Relaxed surfaces of BaAuPt2 (R-3m)

Miller indices refer to the conventional cell with roughly a = 4.6 Å, c = 16.0 Å. A slab's termination, or an adsorbate's site, needn't be the most stable one. Unless it was free, the lattice is the bulk crystal's, which may come from another functional.

A (0001) slab (6 Au, 6 Ba and 12 Pt atoms), relaxed in PBEsol:
24
Lattice="4.6261 0 0 0 8.0127 0 0 0 31.8537" pbc="T T F"
Ba 0 0.032 8.347
Pt 0 2.657 10.336
Pt 2.313 6.667 10.275
Pt 2.313 3.998 10.523
Au 0 5.322 10.493
Au 2.313 1.337 10.693
Pt 0 7.987 11.082
Ba 0 2.725 13.221
Ba 2.313 6.633 13.225
Pt 2.313 1.333 15.711
Pt 0 5.344 15.705
Au 0 0 15.927
Au 2.313 4.006 15.927
Pt 0 2.669 16.149
Pt 2.313 6.68 16.143
Ba 2.313 1.379 18.629
Ba 0 5.288 18.632
Pt 0 0.026 20.772
Au 2.313 6.676 21.161
Pt 2.313 4.014 21.331
Au 0 2.691 21.361
Pt 0 5.356 21.518
Pt 2.313 1.345 21.579
Ba 0 7.98 23.506

A (0001) slab (3 Au, 3 Ba and 6 Pt atoms), relaxed in PBEsol with the first 4 atoms held:
12
Lattice="4.6261 0 0 -2.3131 4.0064 0 0 0 29.4209" pbc="T T F"
Ba 0 2.671 13.251
Pt 2.313 1.335 15.684
Au 0 0 15.927
Pt 0 2.671 16.17
Ba 0 0 8.206
Pt 0 2.671 10.215
Au 2.313 1.335 10.564
Pt 0 0 10.979
Ba 2.313 1.335 18.645
Pt 0 0 21.223
Au 0 2.671 21.273
Pt 2.313 1.335 21.459

A (10-14) slab (6 Au, 6 Ba and 12 Pt atoms), relaxed in PBEsol:
24
Lattice="4.6261 0 0 0 7.5611 0 0 0 31.5243" pbc="T T F"
Pt 0 1.486 8.399
Ba 2.313 6.879 8.556
Au 2.313 2.706 8.841
Pt 0 3.991 9.461
Pt 2.313 4.752 10.58
Au 0 5.775 11.441
Ba 0 1.875 11.466
Pt 2.313 6.828 12.27
Pt 0 7.395 13.583
Ba 2.313 4.763 14.32
Au 2.313 0.915 14.389
Pt 0 2.034 15.145
Pt 2.313 2.697 16.379
Au 0 3.816 17.136
Ba 0 7.529 17.204
Pt 2.313 4.897 17.941
Pt 0 5.464 19.255
Ba 2.313 2.856 20.059
Au 2.313 6.517 20.083
Pt 0 7.54 20.945
Pt 2.313 0.739 22.063
Au 0 2.025 22.684
Ba 0 5.413 22.968
Pt 2.313 3.244 23.125

A (10-17) slab (14 Au, 14 Ba and 28 Pt atoms), relaxed in PBEsol with the first 22 atoms held:
56
Lattice="9.2523 0 0 -2.3131 10.7715 0 0 0 29.7325" pbc="T T F"
Pt 2.313 2.027 12.423
Pt 6.939 2.027 12.423
Au 0 3.307 12.876
Au 4.626 3.307 12.876
Pt 2.313 4.586 13.329
Pt 6.939 4.586 13.329
Ba 2.313 10.431 13.871
Ba 6.939 10.431 13.871
Pt 0 5.504 14.414
Pt 4.626 5.504 14.414
Au 2.313 6.784 14.866
Au 6.939 6.784 14.866
Pt 0 8.063 15.319
Pt 4.626 8.063 15.319
Ba 2.313 3.136 15.861
Ba 6.939 3.136 15.861
Pt 2.313 8.981 16.404
Pt 6.939 8.981 16.404
Au 0 10.261 16.857
Au 4.626 10.261 16.857
Pt 0 0.769 17.309
Pt 4.626 0.769 17.309
Ba 6.948 9.459 7.56
Pt 0.032 5.686 9.067
Pt 4.602 5.695 9.073
Au 2.316 7.029 9.087
Au 6.945 6.874 9.323
Pt -0.001 8.393 9.382
Pt 4.634 8.397 9.38
Ba 6.924 3.625 9.932
Ba 2.333 3.696 9.943
Pt 2.315 9.515 10.117
Pt 6.942 9.438 10.362
Au 0.013 10.645 10.835
Au 4.617 10.647 10.831
Pt 4.626 1.109 11.344
Pt 0.002 1.122 11.355
Ba 0.082 6.971 11.905
Ba 4.556 6.982 11.909
Ba -0.082 6.596 17.828
Ba 4.696 6.585 17.823
Pt 2.311 1.674 18.378
Pt 6.939 1.687 18.389
Au -0.013 2.923 18.898
Au 4.636 2.92 18.901
Pt 2.311 4.13 19.37
Pt 6.937 4.052 19.616
Ba 2.329 9.943 19.801
Ba 6.919 9.871 19.79
Pt 0.001 5.174 20.35
Pt 4.618 5.17 20.352
Au 2.308 6.694 20.41
Au 6.937 6.538 20.646
Pt -0.032 7.881 20.666
Pt 4.65 7.872 20.659
Ba 2.304 4.108 22.172

A (01-18) slab (14 Au, 14 Ba and 28 Pt atoms), relaxed in PBEsol:
56
Lattice="9.2523 0 0 0 11.9489 0 0 0 28.3596" pbc="T T F"
Ba 0.011 1.309 7.735
Au 4.623 6.183 8.359
Pt 9.251 3.93 8.946
Pt 2.351 4.96 8.874
Pt 6.9 4.962 8.881
Pt 4.625 3.52 8.956
Au 2.291 2.464 9.79
Au 6.958 2.459 9.783
Ba 2.315 7.928 9.828
Ba 6.925 7.92 9.84
Pt 4.624 1.234 10.334
Pt 9.25 1.3 10.552
Pt 2.317 11.892 10.707
Pt 6.932 11.896 10.718
Au 0 10.744 11.436
Au 4.622 10.763 11.429
Ba 4.623 4.666 11.54
Ba 9.248 4.561 11.691
Pt 2.314 9.639 12.188
Pt 6.935 9.648 12.194
Pt 4.626 8.242 12.404
Pt 9.25 8.239 12.415
Au 2.313 7.154 13.231
Ba 2.372 1.17 13.32
Ba 6.872 1.207 13.315
Au 6.937 7.176 13.273
Pt 4.626 6.101 14.083
Pt 9.251 6.126 14.115
Pt 2.315 4.646 14.245
Pt 6.939 4.671 14.276
Ba 4.693 9.565 15.044
Ba 9.193 9.602 15.039
Au 0 3.618 15.129
Au 4.629 3.596 15.087
Pt 2.315 2.532 15.945
Pt 6.94 2.53 15.956
Pt -0.001 1.133 16.171
Pt 4.63 1.124 16.166
Ba 2.317 6.211 16.669
Ba 6.942 6.106 16.82
Au 2.313 0.028 16.924
Au 6.943 0.008 16.93
Pt 4.633 10.824 17.642
Pt 9.249 10.828 17.652
Pt 2.315 9.472 17.807
Pt 6.941 9.538 18.025
Ba 9.251 2.843 18.531
Ba 4.64 2.852 18.52
Au 0.022 8.308 18.569
Au 4.608 8.312 18.577
Pt 2.314 6.842 19.414
Pt 6.94 7.252 19.404
Pt 4.666 5.809 19.479
Pt 9.215 5.811 19.485
Au 6.942 4.588 20
Ba 2.302 9.462 20.625
